Relaxed point defects in Sc4Sb3Te (Cmmm)

Each is one defect in a periodic cell, named by the atoms that it adds and removes. Nearby atoms may have rearranged, and its site needn't be the most stable one. Unless it was free, the lattice is the bulk crystal's, which may come from another functional.

One interstitial H atom (HSb12Sc16Te4), relaxed in r2SCAN+rVV10 with the lattice free:
33
Lattice="8.3583 -0.0482 -0.0003 12.5031 5.7867 8.2519 0 0 16.5043" pbc="T T T"
Sc 6.223 -0.01 4.05
Sb 10.455 2.823 4.081
Sc 8.369 2.736 6.156
Sc 12.54 2.777 6.156
Sb 10.454 2.823 8.231
Sb 14.622 2.867 8.206
Sc 6.223 -0.01 8.262
Sc 18.779 5.725 8.329
Sc 12.536 2.79 10.292
Sc 8.324 2.886 10.262
Sb 16.647 5.735 10.256
Te 12.599 5.76 10.265
Sb 10.405 2.918 12.297
Sb 6.239 2.861 12.364
Sc 14.673 5.741 12.37
Sc 2.264 0.083 12.628
H 2.514 1.118 14.413
Sc 12.39 2.544 14.41
Sc 8.327 2.882 14.408
Te 12.494 5.631 14.408
Sb 16.726 5.726 14.408
Sc 2.265 0.084 16.187
Sc 14.673 5.741 16.446
Sb 6.24 2.861 16.453
Sb 10.403 2.918 16.519
Sc 12.535 2.789 18.523
Sc 8.325 2.886 18.555
Sb 16.647 5.735 18.561
Te 12.599 5.76 18.551
Sc 18.78 5.725 20.486
Sb 14.621 2.867 20.61
Sb 17.017 5.493 22.659
Te 12.437 5.736 22.66
